Relaxed structures from a DFT study of these cases:
- the reaction aniline → NHPh* + H* (by N-H scission, opening one of the surface's Si-O bonds) on amorphous SiO2 with 4.1 OH per nm²
- the reaction OH* + aniline → NHPh* + H2O on amorphous SiO2 with 4.1 OH per nm²
- aniline adsorbed on amorphous SiO2 with 4.1 OH per nm²

They can include metastable forms and reference structures, such as a clean host or a free molecule. Learned potentials proposed many of the starting structures, and made any amorphous part.

A slab (C6H19NO60Si29), relaxed in r2SCAN+rVV10 with the first 34 atoms held:
115
Lattice="12.0481 0 0 -0.1842 12.0409 0 0 0 30" pbc="T T F"
H 6.495 8.504 6
H 1.397 2.37 6.221
H 5.891 4.253 6.189
H 11.44 11.547 6.236
O 0.269 11.59 6.618
O 0.771 2.226 6.933
O 8.161 3.645 7.092
H 10.634 4.226 7.212
Si 6.606 3.958 7.436
Si 6.571 8.685 7.449
Si 0.771 0.764 7.654
O 7.192 10.182 7.744
H 2.94 4.14 7.884
Si 9.444 3.98 8.027
O 5.941 2.668 8.148
O 7.549 7.546 8.092
O 5.076 8.57 8.086
O 2.237 0.405 8.21
O 6.488 5.182 8.481
O 9.145 0.083 8.704
O 11.695 0.874 8.784
O 9.067 5.368 8.81
O 3.884 10.753 8.875
O 9.703 2.679 8.951
Si 7.654 6.183 8.968
Si 7.948 10.878 9
Si 3.326 0.06 9.346
Si 10.2 1.178 9.301
Si 4.285 9.267 9.312
O 8.806 9.659 9.647
O 2.968 8.441 9.835
O 6.863 11.426 10.101
O 5.329 9.28 10.562
O 2.308 11.819 10.685
Si 3.017 4.296 9.328
O 3.014 5.891 9.464
O 4.472 1.164 9.662
Si 5.366 2.515 9.671
O 4.386 3.747 9.989
O 1.807 3.585 10.14
O 7.315 6.417 10.535
Si 2.844 7.021 10.574
O 6.527 2.617 10.817
O 10.355 1.099 10.903
Si 9.19 9.467 11.215
O 1.397 6.794 11.271
O 11.726 3.289 11.535
O 10.676 9.992 11.497
O 4.126 7.033 11.583
Si 1.295 3.32 11.656
O 8.993 7.955 11.712
Si 7.108 11.493 11.704
O 9.044 3.182 11.779
Si 10.458 2.373 11.909
Si 4.956 8.403 11.912
O 7.979 0.859 12.033
Si 7.615 2.43 12.011
Si 7.648 7.078 11.966
Si 2.001 0.285 12.134
O 8.172 10.356 12.106
O 1.933 1.915 12.2
O 0.328 11.781 12.367
O 6.401 7.996 12.492
O 1.69 4.583 12.618
Si 1.175 6.128 12.743
O 5.865 11.344 12.73
O 3.97 9.272 12.849
Si 11.425 10.567 12.804
O 7.928 6.043 13.168
O 2.755 11.638 13.273
O 10.746 1.839 13.402
O 11.719 6.145 13.356
O 0.226 9.318 13.364
O 7.14 2.746 13.526
O 1.968 7.195 13.693
H 4.393 2.455 13.916
O 10.368 11.218 13.878
Si 3.364 10.286 13.955
H 5.457 4.664 14.26
Si 1.168 8.451 14.366
H 7.994 10.365 14.438
Si 5.955 11.282 14.381
Si 10.321 0.699 14.454
C 3.923 3.191 14.557
Si 8.253 6.462 14.724
O 9.705 7.21 14.723
O 8.776 0.945 14.819
C 4.521 4.43 14.753
O 7.127 10.249 14.847
Si 7.409 1.855 14.889
Si 11.191 6.589 14.855
O 2.277 9.506 14.882
O 4.566 10.697 14.938
O 6.258 0.723 14.973
H 2.26 1.911 15.036
H 7.019 8.322 15.127
C 2.723 2.881 15.183
O 7.105 7.386 15.363
O 0.154 7.756 15.426
O 8.384 5.115 15.625
C 3.911 5.362 15.585
O 11.3 0.918 15.742
H 4.378 6.327 15.745
O 11.069 5.33 15.846
H 9.314 4.962 15.893
C 2.104 3.823 15.998
H 7.587 3.71 16.072
H 11.798 4.648 16.072
O 7.354 2.766 16.192
C 2.701 5.066 16.2
H 11.289 0.232 16.413
H 0.491 2.624 16.365
N 0.826 3.56 16.577
H 2.211 5.801 16.831
H 0.831 3.69 17.582

A slab (C6H19NO60Si29), relaxed in r2SCAN+rVV10 with the first 34 atoms held:
115
Lattice="12.0481 0 0 -0.1842 12.0409 0 0 0 30" pbc="T T F"
H 6.495 8.504 6
H 1.397 2.37 6.221
H 5.891 4.253 6.189
H 11.44 11.547 6.236
O 0.269 11.59 6.618
O 0.771 2.226 6.933
O 8.161 3.645 7.092
H 10.634 4.226 7.212
Si 6.606 3.958 7.436
Si 6.571 8.685 7.449
Si 0.771 0.764 7.654
O 7.192 10.182 7.744
H 2.94 4.14 7.884
Si 9.444 3.98 8.027
O 5.941 2.668 8.148
O 7.549 7.546 8.092
O 5.076 8.57 8.086
O 2.237 0.405 8.21
O 6.488 5.182 8.481
O 9.145 0.083 8.704
O 11.695 0.874 8.784
O 9.067 5.368 8.81
O 3.884 10.753 8.875
O 9.703 2.679 8.951
Si 7.654 6.183 8.968
Si 7.948 10.878 9
Si 3.326 0.06 9.346
Si 10.2 1.178 9.301
Si 4.285 9.267 9.312
O 8.806 9.659 9.647
O 2.968 8.441 9.835
O 6.863 11.426 10.101
O 5.329 9.28 10.562
O 2.308 11.819 10.685
Si 3.011 4.292 9.33
O 3.026 5.889 9.462
O 4.47 1.162 9.656
Si 5.361 2.512 9.662
O 4.377 3.74 9.994
O 1.796 3.598 10.15
O 7.309 6.462 10.517
Si 2.852 7.021 10.566
O 6.531 2.618 10.784
O 10.345 1.093 10.901
Si 9.176 9.481 11.224
O 1.402 6.8 11.255
O 10.651 10.028 11.513
O 11.723 3.274 11.554
O 4.131 7.03 11.586
O 9.033 3.169 11.747
Si 1.289 3.314 11.667
O 9.003 7.968 11.746
Si 7.082 11.5 11.71
Si 10.443 2.359 11.922
Si 4.982 8.398 11.917
Si 7.599 2.442 11.993
Si 7.68 7.056 11.966
Si 1.994 0.287 12.133
O 7.947 0.866 12.058
O 8.135 10.349 12.108
O 1.958 1.923 12.211
O 0.309 11.817 12.357
O 6.402 7.919 12.527
O 1.684 4.592 12.626
Si 1.153 6.135 12.717
O 5.827 11.345 12.716
Si 11.391 10.624 12.819
O 4.006 9.237 12.891
O 8.001 5.893 13.016
O 11.687 6.169 13.301
O 2.735 11.602 13.256
O 10.73 1.812 13.402
O 0.207 9.371 13.37
O 7.05 2.822 13.466
H 4.876 5.736 13.61
O 1.924 7.194 13.701
O 10.332 11.266 13.885
H 4.492 3.36 13.959
Si 3.365 10.279 13.964
Si 1.123 8.475 14.358
H 7.938 10.346 14.391
Si 5.928 11.35 14.378
Si 10.24 0.73 14.495
O 9.316 4.138 14.521
Si 8.563 5.581 14.51
N 4.796 5.912 14.606
H 4.488 6.869 14.735
O 8.7 1.068 14.823
C 3.889 3.665 14.808
O 6.169 0.825 14.898
Si 7.327 1.959 14.853
Si 11.278 6.474 14.873
O 9.684 6.703 14.927
O 2.279 9.476 14.88
O 7.118 10.392 14.891
O 4.541 10.747 14.944
H 10.142 4.1 15.025
H 3.061 1.718 15.11
C 3.933 4.989 15.241
H 6.405 5.749 15.212
O 0.081 7.773 15.394
C 3.08 2.745 15.456
O 7.329 5.554 15.548
O 11.14 0.833 15.837
O 11.591 5.163 15.786
H 0.455 4.893 15.966
H 7.245 3.833 16.076
O 7.193 2.863 16.161
C 3.17 5.379 16.341
H 10.766 1.313 16.578
C 2.312 3.128 16.552
H 3.212 6.405 16.692
C 2.372 4.446 16.997
H 1.692 2.402 17.062
H 1.806 4.753 17.87

A slab (C6H19NO60Si29), relaxed in r2SCAN+rVV10 with the first 34 atoms held:
115
Lattice="12.0481 0 0 -0.1842 12.0409 0 0 0 30" pbc="T T F"
H 6.495 8.504 6
H 1.397 2.37 6.221
H 5.891 4.253 6.189
H 11.44 11.547 6.236
O 0.269 11.59 6.618
O 0.771 2.226 6.933
O 8.161 3.645 7.092
H 10.634 4.226 7.212
Si 6.606 3.958 7.436
Si 6.571 8.685 7.449
Si 0.771 0.764 7.654
O 7.192 10.182 7.744
H 2.94 4.14 7.884
Si 9.444 3.98 8.027
O 5.941 2.668 8.148
O 7.549 7.546 8.092
O 5.076 8.57 8.086
O 2.237 0.405 8.21
O 6.488 5.182 8.481
O 9.145 0.083 8.704
O 11.695 0.874 8.784
O 9.067 5.368 8.81
O 3.884 10.753 8.875
O 9.703 2.679 8.951
Si 7.654 6.183 8.968
Si 7.948 10.878 9
Si 3.326 0.06 9.346
Si 10.2 1.178 9.301
Si 4.285 9.267 9.312
O 8.806 9.659 9.647
O 2.968 8.441 9.835
O 6.863 11.426 10.101
O 5.329 9.28 10.562
O 2.308 11.819 10.685
Si 3.013 4.293 9.328
O 3.014 5.89 9.449
O 4.472 1.163 9.661
Si 5.364 2.515 9.668
O 4.383 3.747 9.99
O 1.805 3.586 10.147
O 7.319 6.418 10.536
Si 2.852 7.016 10.563
O 6.529 2.623 10.808
O 10.343 1.095 10.904
Si 9.196 9.472 11.216
O 1.405 6.787 11.261
O 11.728 3.275 11.543
O 10.679 9.998 11.506
O 4.138 7.024 11.563
Si 1.297 3.312 11.665
O 8.996 7.96 11.718
Si 7.101 11.486 11.704
O 9.039 3.175 11.794
Si 10.455 2.362 11.918
Si 4.956 8.395 11.908
O 7.953 0.858 12.049
Si 7.604 2.431 12.01
Si 7.652 7.081 11.964
Si 2.009 0.281 12.141
O 8.175 10.358 12.104
O 1.946 1.913 12.208
O 0.334 11.78 12.38
O 6.402 7.99 12.496
O 1.692 4.579 12.623
Si 1.187 6.126 12.732
O 5.858 11.311 12.723
O 3.963 9.253 12.845
Si 11.418 10.579 12.821
O 7.942 6.039 13.163
O 11.722 6.153 13.331
O 2.768 11.626 13.27
O 10.738 1.829 13.408
O 0.209 9.321 13.385
O 7.097 2.764 13.517
O 1.969 7.196 13.686
O 10.351 11.234 13.88
Si 3.367 10.272 13.954
H 5.576 4.483 14.06
H 3.999 2.656 14.242
Si 1.17 8.451 14.367
H 8.004 10.377 14.438
Si 5.951 11.264 14.374
Si 10.297 0.711 14.478
N 4.93 5.126 14.493
Si 8.272 6.431 14.72
O 8.74 0.968 14.812
Si 11.216 6.583 14.834
O 9.72 7.174 14.752
O 7.139 10.252 14.849
O 6.222 0.717 14.94
Si 7.363 1.854 14.876
H 5.361 5.955 14.876
O 2.28 9.498 14.883
O 4.574 10.661 14.937
C 3.455 3.267 14.957
H 7.038 8.288 15.145
C 3.88 4.583 15.197
H 2.031 1.736 15.403
O 7.114 7.345 15.363
O 0.165 7.737 15.427
C 2.348 2.753 15.607
O 8.388 5.07 15.602
O 11.238 0.939 15.775
O 11.127 5.279 15.8
H 11.921 4.731 15.926
H 9.303 4.879 15.877
H 7.528 3.695 16.083
C 3.171 5.353 16.131
O 7.255 2.762 16.18
H 3.496 6.368 16.337
C 1.641 3.522 16.533
H 11.013 0.493 16.593
C 2.077 4.822 16.796
H 0.809 3.09 17.077
H 1.564 5.43 17.534

A slab (C6H19NO60Si29), relaxed in r2SCAN+rVV10 with the first 34 atoms held:
115
Lattice="12.0481 0 0 -0.1842 12.0409 0 0 0 30" pbc="T T F"
H 6.495 8.504 6
H 1.397 2.37 6.221
H 5.891 4.253 6.189
H 11.44 11.547 6.236
O 0.269 11.59 6.618
O 0.771 2.226 6.933
O 8.161 3.645 7.092
H 10.634 4.226 7.212
Si 6.606 3.958 7.436
Si 6.571 8.685 7.449
Si 0.771 0.764 7.654
O 7.192 10.182 7.744
H 2.94 4.14 7.884
Si 9.444 3.98 8.027
O 5.941 2.668 8.148
O 7.549 7.546 8.092
O 5.076 8.57 8.086
O 2.237 0.405 8.21
O 6.488 5.182 8.481
O 9.145 0.083 8.704
O 11.695 0.874 8.784
O 9.067 5.368 8.81
O 3.884 10.753 8.875
O 9.703 2.679 8.951
Si 7.654 6.183 8.968
Si 7.948 10.878 9
Si 3.326 0.06 9.346
Si 10.2 1.178 9.301
Si 4.285 9.267 9.312
O 8.806 9.659 9.647
O 2.968 8.441 9.835
O 6.863 11.426 10.101
O 5.329 9.28 10.562
O 2.308 11.819 10.685
Si 3.02 4.29 9.327
O 3.014 5.885 9.458
O 4.471 1.165 9.662
Si 5.368 2.514 9.67
O 4.389 3.747 9.991
O 1.815 3.564 10.138
O 7.316 6.415 10.535
Si 2.853 7.017 10.567
O 6.533 2.621 10.808
O 10.347 1.091 10.903
Si 9.193 9.467 11.216
O 1.408 6.783 11.263
O 11.728 3.27 11.529
O 10.681 9.981 11.505
O 4.136 7.026 11.572
Si 1.295 3.303 11.65
O 8.993 7.954 11.71
Si 7.106 11.492 11.704
O 9.044 3.178 11.785
Si 10.454 2.361 11.912
Si 4.958 8.399 11.91
O 7.967 0.861 12.038
Si 7.609 2.433 12.011
Si 7.649 7.078 11.966
Si 2.004 0.271 12.142
O 8.176 10.36 12.104
O 1.936 1.909 12.232
O 0.328 11.772 12.37
O 6.404 7.998 12.49
O 1.689 4.566 12.615
Si 1.181 6.119 12.732
O 5.86 11.333 12.725
O 3.967 9.258 12.849
Si 11.428 10.557 12.816
O 7.927 6.047 13.172
O 11.717 6.143 13.317
O 2.752 11.615 13.276
O 10.748 1.829 13.404
O 0.234 9.311 13.38
O 7.122 2.761 13.519
O 1.973 7.17 13.696
O 10.361 11.213 13.879
Si 3.365 10.265 13.963
Si 1.175 8.428 14.376
H 8.004 10.404 14.446
Si 5.949 11.287 14.377
Si 10.307 0.694 14.459
H 3.311 3.27 14.525
H 5.223 4.823 14.691
Si 8.259 6.476 14.722
O 9.718 7.205 14.715
O 8.758 0.953 14.804
Si 11.194 6.566 14.823
O 7.136 10.273 14.847
Si 7.389 1.863 14.877
O 2.284 9.482 14.892
O 4.57 10.683 14.938
O 6.235 0.735 14.956
H 7.065 8.372 15.105
H 1.099 2.764 15.162
C 3.28 4.099 15.225
C 4.355 4.974 15.323
O 7.144 7.439 15.357
O 0.15 7.724 15.418
O 8.364 5.137 15.64
O 11.275 0.917 15.747
H 11.796 4.532 15.729
O 11.081 5.258 15.759
N 0.992 3.473 15.878
H 9.296 4.946 15.875
C 2.156 4.29 16.023
H 7.566 3.718 16.069
O 7.327 2.775 16.179
C 4.321 6.031 16.226
H 5.162 6.707 16.294
H 11.263 0.245 16.432
H 0.738 2.995 16.735
C 2.119 5.346 16.931
C 3.204 6.206 17.033
H 1.235 5.5 17.538
H 3.168 7.027 17.739

A slab (C6H19NO60Si29), relaxed in r2SCAN+rVV10 with the first 34 atoms held:
115
Lattice="12.0481 0 0 -0.1842 12.0409 0 0 0 30" pbc="T T F"
H 6.495 8.504 6
H 1.397 2.37 6.221
H 5.891 4.253 6.189
H 11.44 11.547 6.236
O 0.269 11.59 6.618
O 0.771 2.226 6.933
O 8.161 3.645 7.092
H 10.634 4.226 7.212
Si 6.606 3.958 7.436
Si 6.571 8.685 7.449
Si 0.771 0.764 7.654
O 7.192 10.182 7.744
H 2.94 4.14 7.884
Si 9.444 3.98 8.027
O 5.941 2.668 8.148
O 7.549 7.546 8.092
O 5.076 8.57 8.086
O 2.237 0.405 8.21
O 6.488 5.182 8.481
O 9.145 0.083 8.704
O 11.695 0.874 8.784
O 9.067 5.368 8.81
O 3.884 10.753 8.875
O 9.703 2.679 8.951
Si 7.654 6.183 8.968
Si 7.948 10.878 9
Si 3.326 0.06 9.346
Si 10.2 1.178 9.301
Si 4.285 9.267 9.312
O 8.806 9.659 9.647
O 2.968 8.441 9.835
O 6.863 11.426 10.101
O 5.329 9.28 10.562
O 2.308 11.819 10.685
Si 3.012 4.293 9.329
O 3.01 5.889 9.452
O 4.471 1.164 9.661
Si 5.363 2.515 9.668
O 4.383 3.747 9.989
O 1.806 3.585 10.15
O 7.318 6.418 10.535
Si 2.851 7.017 10.566
O 6.526 2.622 10.809
O 10.342 1.094 10.903
Si 9.199 9.471 11.214
O 1.407 6.787 11.268
O 11.726 3.275 11.544
O 10.685 9.991 11.501
O 4.138 7.025 11.565
Si 1.295 3.311 11.667
O 8.997 7.958 11.716
Si 7.105 11.485 11.705
O 9.036 3.177 11.786
Si 10.451 2.363 11.916
Si 4.957 8.396 11.908
Si 7.603 2.432 12.01
Si 7.652 7.081 11.963
Si 2.009 0.281 12.142
O 7.951 0.859 12.055
O 8.182 10.36 12.101
O 1.946 1.914 12.214
O 0.335 11.779 12.377
O 6.402 7.988 12.496
O 1.691 4.577 12.629
Si 1.188 6.126 12.739
O 5.863 11.303 12.724
O 3.964 9.254 12.846
Si 11.422 10.573 12.816
O 7.941 6.036 13.161
O 11.723 6.152 13.339
O 2.77 11.628 13.27
O 10.727 1.829 13.406
O 0.219 9.318 13.38
O 7.099 2.77 13.517
O 1.972 7.192 13.696
O 10.35 11.225 13.869
Si 3.371 10.275 13.955
H 5.448 4.455 14.066
H 3.88 2.636 14.364
Si 1.174 8.454 14.37
Si 5.959 11.26 14.376
Si 10.308 0.693 14.475
N 4.822 5.11 14.509
H 8.029 10.405 14.526
Si 8.27 6.429 14.717
O 8.763 0.999 14.831
Si 11.22 6.589 14.841
O 9.72 7.168 14.754
O 6.239 0.716 14.934
Si 7.372 1.861 14.876
H 5.27 5.947 14.85
O 2.286 9.5 14.885
O 7.138 10.245 14.861
O 4.579 10.665 14.936
C 3.367 3.266 15.083
H 7.038 8.285 15.149
C 3.799 4.591 15.266
O 7.107 7.34 15.356
O 0.167 7.745 15.43
O 8.39 5.068 15.601
H 1.998 1.732 15.659
O 11.265 0.75 15.776
C 2.304 2.762 15.81
O 11.147 5.29 15.818
H 9.299 4.895 15.901
H -0.075 4.818 16.025
H 7.516 3.703 16.081
O 7.242 2.771 16.178
C 3.125 5.389 16.202
H 11.264 1.547 16.31
H 3.452 6.411 16.361
C 1.643 3.556 16.75
C 2.072 4.871 16.941
H 0.865 3.137 17.38
H 1.594 5.497 17.688

A slab (C6H19NO60Si29), relaxed in r2SCAN+rVV10 with the first 34 atoms held:
115
Lattice="12.0481 0 0 -0.1842 12.0409 0 0 0 30" pbc="T T F"
H 6.495 8.504 6
H 1.397 2.37 6.221
H 5.891 4.253 6.189
H 11.44 11.547 6.236
O 0.269 11.59 6.618
O 0.771 2.226 6.933
O 8.161 3.645 7.092
H 10.634 4.226 7.212
Si 6.606 3.958 7.436
Si 6.571 8.685 7.449
Si 0.771 0.764 7.654
O 7.192 10.182 7.744
H 2.94 4.14 7.884
Si 9.444 3.98 8.027
O 5.941 2.668 8.148
O 7.549 7.546 8.092
O 5.076 8.57 8.086
O 2.237 0.405 8.21
O 6.488 5.182 8.481
O 9.145 0.083 8.704
O 11.695 0.874 8.784
O 9.067 5.368 8.81
O 3.884 10.753 8.875
O 9.703 2.679 8.951
Si 7.654 6.183 8.968
Si 7.948 10.878 9
Si 3.326 0.06 9.346
Si 10.2 1.178 9.301
Si 4.285 9.267 9.312
O 8.806 9.659 9.647
O 2.968 8.441 9.835
O 6.863 11.426 10.101
O 5.329 9.28 10.562
O 2.308 11.819 10.685
Si 3.016 4.296 9.33
O 3.012 5.892 9.463
O 4.47 1.165 9.66
Si 5.364 2.515 9.669
O 4.387 3.75 9.987
O 1.809 3.59 10.151
O 7.316 6.418 10.535
Si 2.846 7.021 10.574
O 6.523 2.616 10.815
O 10.352 1.101 10.902
Si 9.197 9.466 11.214
O 1.403 6.794 11.279
O 11.722 3.299 11.534
O 10.682 9.987 11.499
O 4.13 7.031 11.583
Si 1.292 3.319 11.665
O 8.997 7.953 11.712
Si 7.111 11.487 11.704
O 9.036 3.185 11.767
Si 10.453 2.378 11.904
Si 4.959 8.403 11.911
O 7.967 0.858 12.045
Si 7.611 2.431 12.008
Si 7.652 7.078 11.965
Si 2.001 0.284 12.138
O 8.178 10.354 12.101
O 1.914 1.911 12.206
O 0.334 11.768 12.379
O 6.403 7.993 12.493
O 1.69 4.581 12.634
Si 1.178 6.128 12.749
O 5.868 11.317 12.725
O 3.97 9.267 12.847
Si 11.415 10.568 12.817
O 7.933 6.038 13.164
O 2.771 11.643 13.271
O 10.728 1.846 13.394
O 11.718 6.154 13.354
O 0.211 9.311 13.379
O 7.131 2.758 13.522
O 1.969 7.191 13.708
O 10.341 11.224 13.863
Si 3.37 10.286 13.952
H 4.808 3.612 14.122
H 4.367 2.02 14.402
N 4.059 2.979 14.357
Si 1.17 8.459 14.373
Si 5.968 11.265 14.375
Si 10.336 0.702 14.466
H 8.031 10.397 14.52
Si 8.255 6.44 14.722
O 9.71 7.18 14.738
O 8.789 0.978 14.84
O 6.256 0.723 14.936
Si 7.411 1.857 14.882
Si 11.205 6.602 14.852
O 2.282 9.51 14.879
O 7.141 10.248 14.861
O 4.575 10.692 14.934
H 3.707 5.47 15.183
H 7.032 8.299 15.153
C 3.207 3.383 15.357
O 7.113 7.358 15.372
O 0.164 7.753 15.438
O 8.389 5.078 15.604
O 11.329 0.792 15.735
C 3.096 4.738 15.701
H 2.487 1.397 15.787
O 11.116 5.318 15.844
H 11.74 1.638 15.937
H 9.296 4.927 15.925
C 2.406 2.45 16.037
H 7.552 3.701 16.08
O 7.27 2.77 16.18
H 11.927 4.939 16.231
C 2.241 5.141 16.714
H 2.195 6.19 16.984
C 1.558 2.863 17.053
C 1.463 4.21 17.406
H 0.998 2.12 17.613
H 0.844 4.519 18.241

A slab (H12O60Si29), relaxed in r2SCAN+rVV10 with the first 34 atoms held:
101
Lattice="12.0481 0 0 -0.1842 12.0409 0 0 0 30" pbc="T T F"
H 6.495 8.504 6
H 1.397 2.37 6.221
H 5.891 4.253 6.189
H 11.44 11.547 6.236
O 0.269 11.59 6.618
O 0.771 2.226 6.933
O 8.161 3.645 7.092
H 10.634 4.226 7.212
Si 6.606 3.958 7.436
Si 6.571 8.685 7.449
Si 0.771 0.764 7.654
O 7.192 10.182 7.744
H 2.94 4.14 7.884
Si 9.444 3.98 8.027
O 5.941 2.668 8.148
O 7.549 7.546 8.092
O 5.076 8.57 8.086
O 2.237 0.405 8.21
O 6.488 5.182 8.481
O 9.145 0.083 8.704
O 11.695 0.874 8.784
O 9.067 5.368 8.81
O 3.884 10.753 8.875
O 9.703 2.679 8.951
Si 7.654 6.183 8.968
Si 7.948 10.878 9
Si 3.326 0.06 9.346
Si 10.2 1.178 9.301
Si 4.285 9.267 9.312
O 8.806 9.659 9.647
O 2.968 8.441 9.835
O 6.863 11.426 10.101
O 5.329 9.28 10.562
O 2.308 11.819 10.685
Si 3.013 4.296 9.33
O 3.024 5.893 9.458
O 4.47 1.162 9.656
Si 5.362 2.513 9.663
O 4.378 3.741 9.99
O 1.797 3.61 10.158
O 7.308 6.462 10.517
Si 2.859 7.021 10.569
O 6.535 2.616 10.784
O 10.347 1.095 10.902
Si 9.183 9.48 11.221
O 1.413 6.793 11.271
O 10.66 10.023 11.503
O 11.724 3.279 11.559
O 4.135 7.033 11.582
Si 1.291 3.316 11.672
O 9.004 7.968 11.745
Si 7.088 11.499 11.708
O 9.035 3.171 11.758
Si 10.445 2.361 11.922
Si 4.976 8.398 11.921
Si 7.598 2.441 11.997
Si 7.669 7.07 11.959
Si 2.003 0.289 12.136
O 7.95 0.865 12.059
O 8.148 10.353 12.106
O 1.956 1.924 12.213
O 0.318 11.814 12.358
O 6.407 7.94 12.528
O 1.686 4.581 12.65
Si 1.17 6.131 12.732
O 5.838 11.335 12.719
Si 11.401 10.618 12.809
O 3.995 9.249 12.878
O 7.989 5.911 13.023
O 11.701 6.162 13.321
O 2.746 11.612 13.257
O 10.731 1.813 13.403
O 0.215 9.359 13.354
O 7.062 2.811 13.477
O 1.931 7.185 13.726
O 10.337 11.258 13.873
Si 3.373 10.286 13.961
Si 1.141 8.486 14.355
H 7.941 10.317 14.359
Si 5.941 11.329 14.378
Si 10.253 0.72 14.492
Si 8.578 5.63 14.498
O 9.287 4.176 14.565
O 8.719 1.067 14.842
O 6.193 0.798 14.911
Si 7.335 1.942 14.853
Si 11.278 6.52 14.872
O 9.686 6.768 14.887
O 2.278 9.498 14.878
O 7.134 10.364 14.881
O 4.555 10.732 14.944
H 10.083 4.116 15.111
O 0.09 7.802 15.4
O 7.368 5.609 15.589
H 6.691 6.289 15.559
O 11.168 0.824 15.823
O 11.54 5.229 15.84
H 7.193 3.811 16.078
O 7.191 2.847 16.166
H 0.379 5.041 16.153
H 10.767 1.202 16.608

A slab (H12O60Si29), relaxed in r2SCAN+rVV10 with the first 34 atoms held:
101
Lattice="12.0481 0 0 -0.1842 12.0409 0 0 0 30" pbc="T T F"
H 6.495 8.504 6
H 1.397 2.37 6.221
H 5.891 4.253 6.189
H 11.44 11.547 6.235
O 0.269 11.591 6.618
O 0.771 2.226 6.933
O 8.161 3.645 7.092
H 10.633 4.226 7.212
Si 6.606 3.958 7.436
Si 6.571 8.685 7.449
Si 0.771 0.764 7.654
O 7.192 10.182 7.744
H 2.94 4.14 7.884
Si 9.444 3.98 8.027
O 5.941 2.668 8.148
O 7.549 7.546 8.092
O 5.076 8.57 8.086
O 2.237 0.405 8.21
O 6.488 5.182 8.481
O 9.145 0.083 8.704
O 11.695 0.874 8.784
O 9.067 5.368 8.81
O 3.884 10.753 8.875
O 9.703 2.679 8.951
Si 7.654 6.183 8.968
Si 7.948 10.878 9.001
Si 3.326 0.06 9.346
Si 10.2 1.178 9.301
Si 4.285 9.267 9.312
O 8.806 9.659 9.647
O 2.968 8.441 9.835
O 6.863 11.426 10.101
O 5.329 9.28 10.562
O 2.308 11.819 10.685
Si 3.012 4.297 9.33
O 3.01 5.892 9.456
O 4.472 1.164 9.662
Si 5.362 2.517 9.667
O 4.384 3.749 9.987
O 1.808 3.589 10.156
O 7.315 6.427 10.531
Si 2.849 7.019 10.573
O 6.525 2.624 10.812
O 10.335 1.088 10.903
Si 9.2 9.47 11.214
O 1.409 6.783 11.278
O 11.732 3.259 11.549
O 10.682 10.003 11.496
O 4.139 7.024 11.57
Si 1.3 3.313 11.673
O 8.998 7.96 11.713
Si 7.103 11.481 11.703
O 9.041 3.173 11.777
Si 10.453 2.354 11.917
Si 4.962 8.396 11.909
Si 7.607 2.438 12.005
Si 7.655 7.078 11.965
Si 2.011 0.284 12.14
O 7.937 0.859 12.068
O 8.187 10.366 12.105
O 1.957 1.917 12.223
O 0.33 11.8 12.374
O 6.408 7.997 12.495
O 1.687 4.574 12.643
O 5.857 11.288 12.716
Si 1.168 6.125 12.75
O 3.962 9.252 12.845
Si 11.43 10.577 12.807
O 7.936 6.021 13.142
O 11.706 6.168 13.335
O 0.247 9.328 13.345
O 2.758 11.619 13.271
O 10.712 1.815 13.408
O 7.136 2.77 13.529
O 1.966 7.178 13.712
O 10.378 11.228 13.885
Si 3.357 10.263 13.954
Si 1.161 8.448 14.366
H 7.995 10.317 14.449
Si 5.947 11.23 14.363
Si 10.311 0.693 14.495
Si 8.271 6.375 14.713
O 9.696 7.162 14.726
Si 7.379 1.812 14.827
O 6.229 0.695 14.923
O 8.758 0.958 14.861
Si 11.198 6.583 14.857
O 2.272 9.498 14.886
O 7.126 10.228 14.858
O 4.562 10.663 14.938
H 7.004 8.189 15.185
O 7.111 7.253 15.4
O 0.132 7.773 15.413
O 8.551 5.025 15.547
H 7.888 4.352 15.781
H 0.028 0.924 15.88
O 11.119 0.892 15.876
O 11.295 5.32 15.851
H 10.44 4.886 15.992
O 7.235 2.817 16.098
H 7.244 2.444 16.982
